Relaxed point defects in Mg2Ti3O8 (P63mc)

Each is one defect in a periodic cell, named by the atoms that it adds and removes. Nearby atoms may have rearranged, and its site needn't be the most stable one. Unless it was free, the lattice is the bulk crystal's, which may come from another functional.

One O vacancy (Mg12O47Ti18, net moment 1.8 μB), relaxed in r2SCAN:
77
Lattice="8.8731 5.1229 0 -8.8731 5.1229 0 2.9577 5.1229 9.3406" pbc="T T T"
O 1.606 2.488 0.417
O 4.452 7.609 0.36
O -1.409 7.699 0.359
O -1.7 2.534 0.52
O -5.939 5.323 0.473
O -0.082 5.321 0.525
O 5.844 5.374 0.476
O -4.626 7.602 0.474
O 1.23 7.615 0.483
O 2.896 5.133 0.63
O -0.043 10.288 0.626
O -2.835 5.048 0.741
Ti -3.273 3.339 1.429
Ti -1.571 6.279 1.427
Ti 2.905 3.39 1.595
Ti -7.401 6.021 1.591
Ti 7.418 6.006 1.645
Ti 4.338 5.833 1.677
Ti -4.387 5.943 1.66
Ti 1.465 5.938 1.655
Ti 0.073 8.691 1.677
O 8.824 6.867 2.549
O 1.423 4.284 2.555
O 4.391 4.281 2.607
O -2.932 6.809 2.613
O 2.901 6.787 2.56
O -0.085 6.862 2.646
O 5.838 6.881 2.642
O 1.441 9.424 2.616
O 4.461 9.376 2.617
O -1.473 9.457 2.552
O -5.933 6.839 2.697
Mg -2.94 8.544 3.679
Mg 2.954 8.519 3.693
Mg 0.211 3.284 3.798
Mg -0.009 6.812 4.634
Mg 5.913 6.84 4.63
Mg 2.997 11.916 4.666
O 0.043 4.906 5.095
O -4.271 7.79 5.138
O -1.638 7.773 5.147
O 7.563 7.803 5.074
O -2.933 10.071 5.136
O 4.259 7.748 5.155
O 1.615 7.779 5.152
O 2.972 10.038 5.168
O 1.373 12.836 5.219
O 2.951 5.126 5.292
O 5.907 10.247 5.265
O 0.013 10.253 5.312
Ti -4.514 9.322 6.249
Ti 7.311 9.309 6.224
Ti 1.482 4.375 6.326
Ti -2.841 6.789 6.284
Ti 3.082 6.783 6.309
Ti 1.394 9.287 6.285
Ti -1.489 9.498 6.284
Ti 4.425 9.492 6.304
Ti 0.128 11.885 6.369
O 4.427 5.937 7.222
O 1.513 5.964 7.242
O -0.025 8.564 7.233
O 5.918 8.555 7.187
O -1.436 11.099 7.235
O 4.485 11.092 7.228
O 7.395 11.055 7.178
O 2.959 13.706 7.228
O -2.968 8.537 7.313
O 2.955 8.528 7.344
O 8.852 8.545 7.317
O 1.458 11.047 7.279
Mg -0.015 6.809 8.318
Mg 5.915 6.835 8.345
Mg 2.985 11.968 8.326
Mg -3.105 8.581 9.277
Mg 2.905 8.564 9.334
Mg 8.758 8.643 9.288
